Relaxed surfaces of NbRhSb (Pnma)

Miller indices refer to the conventional cell with roughly a = 6.6 Å, b = 4.2 Å, c = 7.8 Å. A slab's termination, or an adsorbate's site, needn't be the most stable one. Unless it was free, the lattice is the bulk crystal's, which may come from another functional.

A (210) slab (32 Nb, 32 Rh and 32 Sb atoms), relaxed in r2SCAN with the first 48 atoms held:
96
Lattice="10.7321 0 0 0 15.3849 0 0 0 23.8283" pbc="T T F"
Sb 10.596 4.742 9.978
Sb 5.23 6.797 9.978
Sb 10.596 12.434 9.978
Sb 5.23 14.489 9.978
Nb 2.658 5.344 10.123
Nb 8.024 6.195 10.123
Nb 2.658 13.036 10.123
Nb 8.024 13.887 10.123
Rh 5.643 4.298 10.52
Rh 0.277 7.241 10.52
Rh 5.643 11.99 10.52
Rh 0.277 14.934 10.52
Rh 3.115 0.454 10.723
Rh 8.481 3.392 10.723
Rh 3.115 8.146 10.723
Rh 8.481 11.085 10.723
Nb 6.097 1.488 11.114
Nb 0.731 2.359 11.114
Nb 6.097 9.18 11.114
Nb 0.731 10.051 11.114
Sb 8.893 0.893 11.262
Sb 3.527 2.954 11.262
Sb 8.893 8.585 11.262
Sb 3.527 10.646 11.262
Sb 7.205 4.742 12.566
Sb 1.839 6.797 12.566
Sb 7.205 12.434 12.566
Sb 1.839 14.489 12.566
Nb 9.999 5.344 12.711
Nb 4.633 6.195 12.711
Nb 9.999 13.036 12.711
Nb 4.633 13.887 12.711
Rh 2.252 4.298 13.108
Rh 7.619 7.241 13.108
Rh 2.252 11.99 13.108
Rh 7.619 14.934 13.108
Rh 10.457 0.454 13.311
Rh 5.09 3.392 13.311
Rh 10.457 8.146 13.311
Rh 5.09 11.085 13.311
Nb 2.706 1.488 13.702
Nb 8.072 2.359 13.702
Nb 2.706 9.18 13.702
Nb 8.072 10.051 13.702
Sb 5.502 0.893 13.85
Sb 0.136 2.954 13.85
Sb 5.502 8.585 13.85
Sb 0.136 10.646 13.85
Sb 3.419 4.559 7.324
Sb 8.785 6.98 7.324
Sb 3.419 12.251 7.324
Sb 8.785 14.672 7.324
Nb 6.366 5.527 7.83
Nb 1 6.012 7.83
Nb 6.366 13.219 7.83
Nb 1 13.704 7.83
Rh 9.127 4.406 7.973
Rh 3.761 7.132 7.973
Rh 9.127 12.099 7.973
Rh 3.761 14.825 7.973
Rh 6.48 0.463 8.229
Rh 1.114 3.384 8.229
Rh 6.48 8.155 8.229
Rh 1.114 11.076 8.229
Sb 1.667 0.903 8.475
Sb 7.033 2.943 8.475
Sb 1.667 8.596 8.475
Sb 7.033 10.635 8.475
Nb 9.684 1.727 8.654
Nb 4.318 2.12 8.654
Nb 9.684 9.419 8.654
Nb 4.318 9.812 8.654
Nb 6.416 5.575 15.174
Nb 1.05 5.964 15.174
Nb 6.416 13.267 15.174
Nb 1.05 13.656 15.174
Sb 3.7 4.748 15.355
Sb 9.066 6.791 15.355
Sb 3.7 12.44 15.355
Sb 9.066 14.484 15.355
Rh 9.618 4.311 15.6
Rh 4.252 7.227 15.6
Rh 9.618 12.004 15.6
Rh 4.252 14.92 15.6
Rh 6.973 0.563 15.855
Rh 1.607 3.283 15.855
Rh 6.973 8.256 15.855
Rh 1.607 10.975 15.855
Nb 9.728 1.685 15.996
Nb 4.362 2.161 15.996
Nb 9.728 9.378 15.996
Nb 4.362 9.853 15.996
Sb 1.944 0.709 16.503
Sb 7.31 3.137 16.503
Sb 1.944 8.402 16.503
Sb 7.31 10.829 16.503
